Relaxed surfaces of LaFTe (P63/mmc)

Miller indices refer to the conventional cell with roughly a = 4.4 Å, c = 8.8 Å. A slab's termination, or an adsorbate's site, needn't be the most stable one. Unless it was free, the lattice is the bulk crystal's, which may come from another functional.

A (10-10) slab (8 F, 8 La and 8 Te atoms), relaxed in r2SCAN+rVV10:
24
Lattice="4.2929 0 0 0 9.021 0 0 0 31.7504" pbc="T T F"
F 2.146 6.766 7.972
La 0 6.766 9.127
Te 2.146 0.08 10.225
Te 2.146 4.43 10.225
F 0 6.766 11.508
La 0 2.255 11.586
La 2.146 6.766 12.74
F 2.146 2.255 12.823
Te 0 4.516 14.011
Te 0 9.015 14.011
F 2.146 6.766 15.245
La 2.146 2.255 15.276
F 0 2.255 16.506
La 0 6.766 16.474
Te 2.146 0.006 17.739
Te 2.146 4.505 17.739
F 0 6.766 18.927
La 0 2.255 19.01
F 2.146 2.255 20.242
La 2.146 6.766 20.164
Te 0 4.591 21.525
Te 0 8.941 21.525
La 2.146 2.255 22.624
F 0 2.255 23.778

A (10-11) slab (20 F, 20 La and 20 Te atoms), relaxed in r2SCAN+rVV10:
60
Lattice="8.5858 0 0 2.1465 9.757 0 0 0 32.8265" pbc="T T F"
Te 8.583 0.259 7.825
F 4.409 7.237 8.223
F 8.456 7.249 8.228
La 2.144 7.036 9.159
La 6.433 6.741 9.265
F 4.299 0.924 9.429
Te 8.621 4.264 9.422
Te 4.269 4.23 9.453
La 2.065 1.703 9.751
La 6.527 1.72 9.756
F 8.587 1.238 11.05
Te 4.361 8.484 11.283
Te 8.518 8.482 11.287
F 6.448 5.833 11.533
F 2.14 5.928 11.486
La 8.614 5.329 12.594
La 4.27 5.351 12.595
Te 2.226 2.739 12.911
Te 6.355 2.733 12.915
La 8.583 0.225 13.256
La 4.295 0.146 13.437
F 4.276 9.477 14.476
F 8.603 9.479 14.482
Te 2.142 6.933 14.68
Te 6.445 6.913 14.721
F 8.589 4.344 14.892
F 4.29 4.377 14.949
La 2.159 3.922 16.075
La 6.427 3.905 16.07
Te 8.591 1.35 16.369
Te 4.288 1.324 16.457
La 4.28 8.509 16.752
La 8.599 8.526 16.756
F 2.149 8.054 17.878
F 6.436 8.087 17.934
Te 4.298 5.498 18.147
Te 8.581 5.518 18.106
F 6.422 2.952 18.345
F 2.164 2.954 18.35
La 8.584 2.528 19.39
La 4.296 2.449 19.57
Te 4.213 9.692 19.916
Te 8.67 9.698 19.912
La 2.169 7.08 20.232
La 6.412 7.102 20.232
F 4.3 6.503 21.341
F 8.577 6.598 21.293
Te 2.079 3.947 21.543
Te 6.507 3.949 21.54
F 4.291 1.436 21.776
La 2.227 0.971 23.075
La 6.352 0.954 23.07
F 8.58 1.75 23.397
Te 2.17 8.201 23.374
Te 6.405 8.167 23.405
La 8.592 5.69 23.562
La 4.295 5.396 23.668
F 2.03 5.194 24.604
F 6.569 5.182 24.599
Te 4.296 2.415 25.002

A (21-30) slab (16 F, 16 La and 16 Te atoms), relaxed in r2SCAN+rVV10:
48
Lattice="9.021 0 0 0 11.358 0 0 0 27.3499" pbc="T T F"
F 6.766 8.896 7.94
F 2.255 0.262 8.027
Te 0.004 4.276 8.574
Te 4.507 4.276 8.574
La 6.766 6.619 8.562
F 6.766 1.332 9.23
La 2.255 2.022 9.16
La 6.766 10.458 9.732
Te 0.087 8.198 10.166
Te 4.424 8.198 10.166
La 2.255 5.737 10.624
F 6.766 5.71 10.697
La 6.766 3.17 10.831
F 2.255 3.362 11.176
Te 0.111 0.776 11.457
Te 4.399 0.776 11.457
F 6.766 9.778 12.05
La 2.255 9.715 12.207
F 2.255 7.29 12.548
La 6.766 7.342 12.535
Te 4.523 4.839 12.918
Te 9.009 4.839 12.918
F 6.766 2.376 13.284
La 2.255 2.409 13.457
La 6.766 0.025 13.893
F 2.255 0.058 14.066
Te 0.012 8.953 14.432
Te 4.498 8.953 14.432
La 2.255 6.45 14.815
F 6.766 6.502 14.802
La 6.766 4.077 15.143
F 2.255 4.013 15.3
Te 4.622 1.658 15.893
Te 8.91 1.658 15.893
F 6.766 10.429 16.173
La 2.255 10.622 16.519
F 2.255 8.082 16.653
La 6.766 8.055 16.725
Te 4.597 5.593 17.184
Te 8.934 5.593 17.184
La 2.255 3.334 17.618
F 2.255 1.102 18.12
La 6.766 0.412 18.19
La 2.255 7.173 18.788
Te 4.514 9.516 18.775
Te 9.017 9.516 18.775
F 6.766 2.172 19.323
F 2.255 4.895 19.41

A (10-13) slab (20 F, 20 La and 20 Te atoms), relaxed in r2SCAN+rVV10:
60
Lattice="8.5858 0 0 2.1465 14.3448 0 0 0 27.3299" pbc="T T F"
Te 8.586 3.03 7.84
F 8.586 6.214 8.027
F 4.293 5.048 8.075
La 6.559 5.348 8.822
La 2.027 5.351 8.822
Te 2.175 8.697 8.968
Te 6.409 8.689 8.969
La 2.146 11.916 9.561
La 6.439 11.898 9.565
F 4.286 11.022 9.897
F 8.591 10.992 9.885
Te 4.323 14.314 9.984
Te 8.556 14.308 9.983
F 2.353 3.302 10.198
F 6.232 3.298 10.197
La 8.586 2.325 10.913
La 4.292 2.351 11.199
Te 8.586 5.593 11.4
Te 4.293 5.677 11.411
La 4.293 8.909 11.415
La 8.585 8.895 11.396
F 2.124 7.985 12.326
F 6.461 7.985 12.323
F 4.293 0.39 12.639
F 8.586 0.377 12.565
Te 2.142 11.324 12.564
Te 6.444 11.332 12.57
La 4.27 13.795 13.418
La 8.609 13.796 13.42
Te 2.146 2.782 13.665
Te 6.439 2.782 13.665
La 2.169 6.114 13.912
La 6.417 6.113 13.91
F 8.586 5.175 14.691
F 4.293 5.188 14.765
Te 4.298 8.586 14.766
Te 8.581 8.577 14.76
F 4.315 11.925 15.004
F 8.564 11.925 15.007
La 2.147 11.001 15.915
La 6.44 11.015 15.934
Te 2.147 14.233 15.919
Te 6.439 14.317 15.93
La 8.587 3.214 16.131
La 4.293 3.239 16.416
F 1.94 2.263 17.132
F 6.646 2.266 17.133
Te 2.117 5.595 17.346
Te 6.469 5.601 17.347
F 2.153 8.887 17.433
F 6.434 8.918 17.445
La 4.294 7.994 17.769
La 8.586 8.012 17.765
Te 4.264 11.213 18.362
Te 8.616 11.22 18.361
La 2.266 0.214 18.508
La 6.32 0.216 18.508
F 8.586 0.517 19.255
F 6.44 13.695 19.302
Te 4.292 2.535 19.489
